Relaxed structures from a DFT study of one Ir atom on free-standing pristine monolayer 1H-MoTe2

They can include metastable forms and reference structures, such as a clean host or a free molecule. Learned potentials proposed many of the starting structures, and made any amorphous part.

A slab (1 Ir, 21 Mo and 42 Te atoms, net moment 3 μB), relaxed in r2SCAN+rVV10:
64
Lattice="15.928 3.0653 0 -10.6187 12.2614 0 0 0 18" pbc="T T F"
Te 7.067 4.09 6.643
Te -5.311 7.143 6.634
Te 5.301 7.138 6.645
Te 8.849 7.155 6.647
Te -3.546 10.232 6.634
Te -0.001 10.212 6.64
Te 3.543 10.222 6.645
Te 7.067 10.216 6.639
Te -1.75 13.293 6.647
Te 1.736 1.035 6.749
Te 5.303 1.031 6.653
Te 3.517 4.076 6.677
Te 10.637 4.099 6.665
Te -1.776 7.142 6.656
Te 1.765 7.143 6.651
Te 12.384 7.145 6.652
Te -7.088 10.221 6.656
Te 1.793 13.297 6.663
Te 5.304 13.287 6.657
Te -0.009 4.05 6.751
Te 14.209 4.119 6.779
Mo 7.094 2.046 8.437
Mo 8.831 5.109 8.439
Mo -3.556 8.193 8.43
Mo -0.002 8.175 8.446
Mo 3.541 8.181 8.437
Mo 7.069 8.174 8.435
Mo 10.627 8.173 8.449
Mo -5.306 11.245 8.445
Mo -1.769 11.24 8.434
Mo 1.763 11.23 8.438
Mo 8.851 11.218 8.431
Mo 3.569 2.049 8.485
Mo 10.635 2.05 8.455
Mo -1.831 5.115 8.476
Mo 1.785 5.134 8.484
Mo 5.298 5.1 8.455
Mo 12.365 5.159 8.491
Mo -8.867 11.189 8.476
Mo 5.312 11.248 8.451
Mo 3.569 14.265 8.493
Mo 0.028 2.059 8.581
Te 7.073 4.085 10.242
Te -5.311 7.154 10.235
Te -1.804 7.198 10.239
Te 5.306 7.154 10.236
Te 8.836 7.156 10.231
Te -7.052 10.171 10.24
Te -3.538 10.227 10.236
Te -0.009 10.217 10.237
Te 3.54 10.217 10.235
Te 7.081 10.207 10.234
Te -1.76 13.281 10.236
Te 3.539 4.09 10.277
Te 10.572 4.095 10.253
Te 1.785 7.199 10.254
Te 12.361 7.172 10.295
Te 1.755 13.241 10.255
Te -5.257 13.28 10.251
Te 5.317 13.255 10.294
Te 1.964 0.882 10.372
Te 13.953 3.973 10.415
Te -0.03 4.323 10.37
Ir 0.013 2.05 11.366

A slab (1 Ir, 21 Mo and 42 Te atoms, net moment 3 μB), relaxed in r2SCAN+rVV10:
64
Lattice="15.928 3.0653 0 -10.6187 12.2614 0 0 0 18" pbc="T T F"
Te -3.539 4.109 6.637
Te -0.008 4.117 6.648
Te 3.537 4.117 6.646
Te 7.077 4.106 6.641
Te 10.627 4.12 6.646
Te -1.785 7.203 6.639
Te 1.763 7.182 6.634
Te 5.314 7.189 6.638
Te 8.842 7.18 6.641
Te 0.012 10.26 6.645
Te -1.779 13.318 6.644
Te 1.766 1.024 6.743
Te 5.295 1.042 6.669
Te 14.165 4.107 6.662
Te -5.327 7.191 6.662
Te 7.079 10.248 6.652
Te -3.56 10.263 6.66
Te 3.559 10.26 6.661
Te 1.787 13.324 6.661
Te -7.127 10.268 6.764
Te 5.359 13.337 6.769
Mo 10.607 2.075 8.439
Mo 1.765 5.146 8.441
Mo 8.845 5.135 8.434
Mo -1.784 5.16 8.431
Mo 5.316 5.151 8.431
Mo -0.002 8.21 8.432
Mo 3.532 8.191 8.432
Mo 7.079 8.212 8.449
Mo 10.623 8.185 8.434
Mo -1.759 11.275 8.438
Mo -0.044 2.1 8.472
Mo 3.569 2.106 8.474
Mo 7.068 2.07 8.453
Mo 12.4 5.138 8.451
Mo -3.547 8.216 8.45
Mo 5.344 11.221 8.486
Mo 8.815 11.22 8.485
Mo -5.294 11.293 8.492
Mo 1.779 11.276 8.452
Mo 3.52 14.365 8.49
Mo -8.845 11.297 8.58
Te -3.537 4.118 10.236
Te 7.078 4.123 10.234
Te 10.612 4.121 10.232
Te -0.028 4.169 10.241
Te 3.556 4.17 10.246
Te -5.29 7.135 10.245
Te -1.772 7.196 10.235
Te 1.759 7.185 10.234
Te 5.308 7.181 10.233
Te 8.851 7.17 10.232
Te 0.006 10.248 10.236
Te 3.522 10.201 10.247
Te -1.775 13.316 10.239
Te 5.311 1.068 10.281
Te 1.763 1.288 10.347
Te 14.147 4.132 10.285
Te 7.081 10.211 10.298
Te -3.496 10.253 10.253
Te 1.725 13.317 10.254
Te -6.887 10.106 10.404
Te 5.117 13.177 10.403
Ir -8.847 11.281 11.366

A slab (1 Ir, 21 Mo and 42 Te atoms, net moment 3 μB), relaxed in r2SCAN+rVV10:
64
Lattice="15.928 3.0653 0 -10.6187 12.2614 0 0 0 18" pbc="T T F"
Te 5.438 13.211 7.037
Te -3.53 4.208 7.144
Te -1.866 13.214 7.144
Te 1.768 1.027 7.189
Te 5.301 1.022 7.216
Te -0.006 4.114 7.236
Te 3.536 4.085 7.202
Te 7.111 4.063 7.237
Te 5.336 7.124 7.208
Te 8.889 7.12 7.227
Te -5.315 7.155 7.213
Te -1.756 7.185 7.201
Te 1.783 7.17 7.201
Te -7.059 10.22 7.187
Te -3.555 10.195 7.2
Te -0.012 10.231 7.23
Te 3.551 10.206 7.19
Te 7.096 10.185 7.191
Te 14.188 4.135 7.329
Te 1.763 13.239 7.329
Te 10.678 4.048 7.478
Mo 3.857 14.131 8.936
Mo 3.524 2.034 8.998
Mo 7.077 2.001 9.033
Mo 0.086 2.077 9.035
Mo 1.785 5.141 9.002
Mo 5.31 5.073 9.005
Mo -1.804 5.18 9.026
Mo -3.539 8.173 9.005
Mo 0.003 8.183 9.005
Mo 3.573 8.173 8.994
Mo 7.112 8.16 9
Mo 10.644 8.193 9.031
Mo -8.849 11.221 8.977
Mo -5.309 11.228 8.999
Mo -1.84 11.235 9.028
Mo 1.797 11.153 9.033
Mo 5.334 11.248 8.976
Mo 8.838 11.25 8.987
Mo 8.79 5.141 9.079
Mo 12.447 5.505 9.108
Mo -0.305 14.048 9.108
Ir 12.446 3.034 9.529
Te 1.8 0.995 10.81
Te 3.529 4.082 10.798
Te 7.037 4.057 10.836
Te 0.014 4.152 10.798
Te 5.33 7.133 10.786
Te -5.333 7.191 10.8
Te -1.756 7.208 10.821
Te 1.794 7.175 10.796
Te 8.851 7.193 10.84
Te -7.083 10.218 10.785
Te -3.584 10.184 10.819
Te -0.031 10.199 10.808
Te 3.597 10.191 10.802
Te 7.084 10.209 10.78
Te -5.35 13.266 10.803
Te 14.267 4.264 10.948
Te 1.691 13.104 10.949
Te 5.404 13.227 10.864
Te 10.507 4.145 10.963
Te -3.532 4.309 10.955
Te -1.952 13.166 10.959

A slab (1 Ir, 21 Mo and 42 Te atoms, net moment 3 μB), relaxed in r2SCAN+rVV10:
64
Lattice="15.928 3.0653 0 -10.6187 12.2614 0 0 0 18" pbc="T T F"
Te -3.538 4.208 7.111
Te -0.135 10.17 7.109
Te 7.235 10.152 7.092
Te 1.516 13.202 7.129
Te -1.926 13.266 7.146
Te 5.257 1.045 7.203
Te 1.775 1.051 7.194
Te 3.524 4.139 7.223
Te 7.06 4.109 7.195
Te 0.006 4.177 7.179
Te 8.888 7.15 7.22
Te -5.263 7.176 7.193
Te -1.759 7.172 7.213
Te 1.789 7.227 7.19
Te 5.325 7.2 7.21
Te -7.034 10.199 7.198
Te -3.57 10.233 7.192
Te 5.457 13.272 7.179
Te 10.644 4.096 7.275
Te 14.185 4.198 7.277
Te 3.581 10.352 7.307
Mo 3.514 2.073 9
Mo 7.022 2.059 9
Mo 0.104 2.186 9
Ir 13.035 2.648 9
Mo -1.799 5.129 9
Mo 8.828 5.106 9
Mo 1.743 5.207 9
Mo 5.32 5.152 9
Mo 12.393 5.409 9
Mo -7.038 8.133 9
Mo -3.524 8.211 9
Mo 0.006 8.219 9
Mo 3.55 8.213 9
Mo 7.121 8.213 9
Mo 10.679 8.217 9
Mo 1.458 11.135 9
Mo -5.306 11.248 9
Mo -1.815 11.248 9
Mo 5.711 11.18 9
Mo -8.737 11.279 9
Mo 3.552 12.706 9
Mo -0.241 14.189 9
Te 10.644 4.097 10.725
Te 14.185 4.198 10.722
Te 3.581 10.352 10.693
Te 5.257 1.045 10.797
Te 1.775 1.051 10.806
Te 3.524 4.139 10.777
Te 7.06 4.109 10.805
Te 0.006 4.177 10.821
Te 8.888 7.15 10.78
Te -5.263 7.176 10.807
Te -1.759 7.172 10.787
Te 1.789 7.227 10.81
Te 5.325 7.2 10.79
Te -7.034 10.199 10.802
Te -3.57 10.233 10.808
Te 5.457 13.272 10.821
Te -3.538 4.208 10.889
Te -0.135 10.17 10.891
Te 7.235 10.152 10.908
Te 1.516 13.202 10.871
Te -1.926 13.266 10.854

A slab (1 Ir, 21 Mo and 42 Te atoms, net moment 3 μB), relaxed in r2SCAN+rVV10:
64
Lattice="15.928 3.0653 0 -10.6187 12.2614 0 0 0 18" pbc="T T F"
Te 1.88 1.1 7.098
Te 14.033 4.148 7.099
Te -0.004 4.275 7.083
Te -6.916 10.124 7.081
Te 5.325 13.146 7.099
Te 1.611 13.192 7.087
Te -3.537 4.12 7.198
Te 3.537 4.144 7.206
Te 7.053 4.086 7.226
Te 10.569 4.059 7.209
Te -5.283 7.124 7.212
Te 8.861 7.132 7.225
Te -1.783 7.183 7.213
Te 1.778 7.19 7.214
Te 5.318 7.175 7.225
Te -3.508 10.214 7.214
Te -0.019 10.195 7.215
Te 3.507 10.206 7.198
Te 7.126 10.19 7.208
Te -5.284 13.263 7.196
Te -1.807 13.275 7.214
Ir 15.926 3.065 8.569
Mo 7.056 2.029 9.016
Mo 3.609 2.091 8.974
Mo -0.011 2.455 8.97
Mo -1.749 5.141 9.004
Mo 1.737 5.147 9.005
Mo 5.293 5.137 9.018
Mo 8.829 5.084 9.018
Mo 12.31 5.148 8.978
Mo -7.029 8.18 9.004
Mo -3.545 8.182 9.016
Mo -0.006 8.169 9.017
Mo 3.535 8.2 9.017
Mo 7.108 8.171 9.018
Mo 10.639 8.164 9.016
Mo -8.492 11.035 8.966
Mo -5.296 11.205 9.003
Mo -1.763 11.24 9.018
Mo 1.733 11.245 9.007
Mo 5.311 11.154 8.977
Mo 3.185 14.098 8.978
Mo -0.02 14.26 9.008
Te 1.766 1.027 10.63
Te 14.147 4.087 10.641
Te 5.315 13.278 10.638
Te -3.523 4.081 10.806
Te 3.522 4.1 10.799
Te 7.053 4.083 10.813
Te 10.611 4.069 10.801
Te -5.294 7.129 10.814
Te 8.862 7.135 10.813
Te -1.784 7.17 10.815
Te 1.78 7.178 10.814
Te 5.315 7.174 10.813
Te -3.521 10.221 10.814
Te -0.009 10.2 10.815
Te 3.535 10.238 10.808
Te 7.098 10.224 10.798
Te -5.329 13.27 10.805
Te -1.801 13.282 10.815
Te -0.004 4.226 10.915
Te -6.961 10.15 10.913
Te 1.648 13.213 10.919

A slab (1 Ir, 21 Mo and 42 Te atoms, net moment 3 μB), relaxed in r2SCAN+rVV10:
64
Lattice="15.928 3.0653 0 -10.6187 12.2614 0 0 0 18" pbc="T T F"
Te 13.949 4.094 7.049
Te -6.887 10.122 7.042
Te 1.573 13.181 7.045
Te 5.316 13.162 7.038
Te 1.964 1.046 7.051
Te 0.001 4.198 7.133
Te -3.532 4.128 7.189
Te 7.047 4.099 7.204
Te 10.553 4.068 7.202
Te 3.534 4.152 7.197
Te -5.274 7.128 7.196
Te 8.858 7.149 7.201
Te -1.769 7.152 7.213
Te 1.775 7.165 7.218
Te 5.316 7.183 7.213
Te -3.489 10.199 7.181
Te -0.023 10.182 7.2
Te 3.503 10.203 7.158
Te 7.126 10.199 7.163
Te -5.277 13.268 7.192
Te -1.825 13.27 7.179
Ir -0.004 0.07 8.47
Mo -8.474 11.107 8.892
Mo 5.31 11.175 8.92
Mo 3.165 14.16 8.893
Mo 7.07 2.044 8.995
Mo 3.601 2.113 8.966
Mo -1.754 5.12 9.021
Mo 1.75 5.129 9.023
Mo 5.293 5.141 9.005
Mo 8.812 5.109 8.998
Mo 12.316 5.167 8.963
Mo -7.041 8.195 8.966
Mo -3.529 8.183 9
Mo -0.004 8.161 9.012
Mo 3.535 8.213 8.999
Mo 7.109 8.196 8.994
Mo 10.635 8.168 9.001
Mo -5.27 11.183 8.972
Mo -1.771 11.243 8.995
Mo 1.74 11.254 8.969
Mo -0.046 14.241 8.974
Mo -0.008 2.409 9.064
Te 5.313 13.356 10.522
Te 1.812 1.04 10.671
Te 14.102 4.093 10.67
Te 3.542 4.106 10.808
Te 7.056 4.093 10.799
Te 10.597 4.071 10.763
Te -5.305 7.147 10.784
Te -1.782 7.17 10.811
Te 1.79 7.187 10.808
Te 5.32 7.192 10.79
Te 8.852 7.154 10.797
Te 12.386 7.15 10.809
Te -3.513 10.218 10.801
Te 0 10.214 10.786
Te 3.547 10.271 10.772
Te 7.084 10.26 10.762
Te -5.315 13.269 10.77
Te -1.805 13.281 10.8
Te -6.972 10.171 10.855
Te 1.66 13.233 10.857
Te -0.002 4.239 10.962

A slab (1 Ir, 21 Mo and 42 Te atoms, net moment 3 μB), relaxed in r2SCAN+rVV10:
64
Lattice="15.928 3.0653 0 -10.6187 12.2614 0 0 0 18" pbc="T T F"
Te 10.517 4.133 7.037
Te -3.521 4.3 7.045
Te -1.941 13.157 7.042
Te 14.278 4.256 7.051
Te 1.704 13.095 7.052
Te 5.415 13.219 7.135
Te 1.811 0.986 7.189
Te 7.048 4.048 7.164
Te 0.025 4.144 7.202
Te 3.54 4.073 7.202
Te 5.342 7.124 7.214
Te -5.322 7.182 7.2
Te -1.745 7.199 7.179
Te 1.805 7.166 7.204
Te 8.862 7.184 7.159
Te -7.071 10.209 7.215
Te -3.573 10.175 7.181
Te -0.019 10.191 7.192
Te 3.608 10.182 7.198
Te 7.095 10.199 7.22
Te -5.339 13.257 7.197
Ir 12.458 3.026 8.471
Mo 8.801 5.133 8.921
Mo 12.459 5.497 8.892
Mo -0.294 14.039 8.891
Mo 3.535 2.024 9.001
Mo 7.088 1.992 8.967
Mo 0.097 2.067 8.963
Mo 1.796 5.133 8.998
Mo 5.322 5.064 8.995
Mo -1.793 5.172 8.973
Mo -7.08 8.176 9.013
Mo -3.527 8.165 8.995
Mo 0.014 8.175 8.994
Mo 3.584 8.163 9.006
Mo 7.123 8.151 9
Mo 10.655 8.184 8.969
Mo 1.809 11.144 8.967
Mo -8.839 11.213 9.022
Mo -5.298 11.219 9
Mo -1.83 11.227 8.972
Mo 5.345 11.239 9.024
Mo 3.868 14.121 9.064
Te 10.689 4.039 10.522
Te 14.2 4.125 10.669
Te 1.774 13.23 10.671
Te 1.779 1.018 10.811
Te 0.004 4.105 10.763
Te 3.547 4.076 10.797
Te 7.122 4.054 10.763
Te -5.304 7.146 10.787
Te 5.347 7.115 10.791
Te 8.9 7.112 10.773
Te -1.745 7.177 10.799
Te 1.794 7.161 10.799
Te -7.049 10.212 10.812
Te -3.544 10.186 10.8
Te 0 10.223 10.769
Te 3.563 10.197 10.809
Te 7.107 10.176 10.809
Te -5.307 13.274 10.784
Te -3.519 4.199 10.856
Te -1.855 13.205 10.856
Te 5.449 13.202 10.963

A slab (21 Mo and 42 Te atoms), relaxed in r2SCAN+rVV10:
63
Lattice="15.928 3.0653 0 -10.6187 12.2614 0 0 0 18" pbc="T T F"
Te -0.121 10.182 7.104
Te 7.211 10.169 7.104
Te 1.736 1.045 7.226
Te 5.267 1.046 7.203
Te -3.532 4.12 7.174
Te 0.01 4.15 7.17
Te 3.525 4.137 7.214
Te 7.063 4.109 7.207
Te 10.637 4.096 7.213
Te 14.16 4.173 7.204
Te 8.871 7.146 7.212
Te -5.272 7.158 7.196
Te -1.767 7.152 7.214
Te 1.781 7.228 7.2
Te 5.308 7.214 7.209
Te -7.017 10.191 7.164
Te -3.564 10.231 7.201
Te -1.858 13.271 7.176
Te 1.642 13.315 7.19
Te 5.437 13.316 7.184
Te 3.548 10.397 7.311
Mo 10.456 2.036 9
Mo 3.519 2.081 9
Mo 7.039 2.051 9
Mo 0 2.17 9
Mo -1.764 5.102 9
Mo 8.851 5.104 9
Mo 1.753 5.188 9
Mo 5.309 5.162 9
Mo 12.372 5.203 9
Mo -7.047 8.162 9
Mo -3.533 8.194 9
Mo -0.008 8.219 9
Mo 3.543 8.241 9
Mo 7.107 8.208 9
Mo 10.642 8.199 9
Mo -8.69 11.223 9
Mo -5.325 11.248 9
Mo -1.797 11.235 9
Mo 1.425 11.194 9
Mo 5.668 11.196 9
Mo 3.545 12.728 9
Te 3.548 10.397 10.689
Te 1.736 1.045 10.774
Te 5.267 1.046 10.797
Te -3.532 4.12 10.825
Te 0.01 4.15 10.83
Te 3.525 4.137 10.786
Te 7.063 4.109 10.793
Te 10.637 4.096 10.787
Te 14.16 4.173 10.795
Te 8.871 7.146 10.788
Te -5.272 7.158 10.804
Te -1.767 7.152 10.785
Te 1.78 7.228 10.8
Te 5.308 7.214 10.791
Te -7.017 10.191 10.836
Te -3.564 10.231 10.799
Te -1.858 13.272 10.824
Te 1.642 13.315 10.81
Te 5.437 13.316 10.816
Te -0.121 10.182 10.895
Te 7.211 10.169 10.896
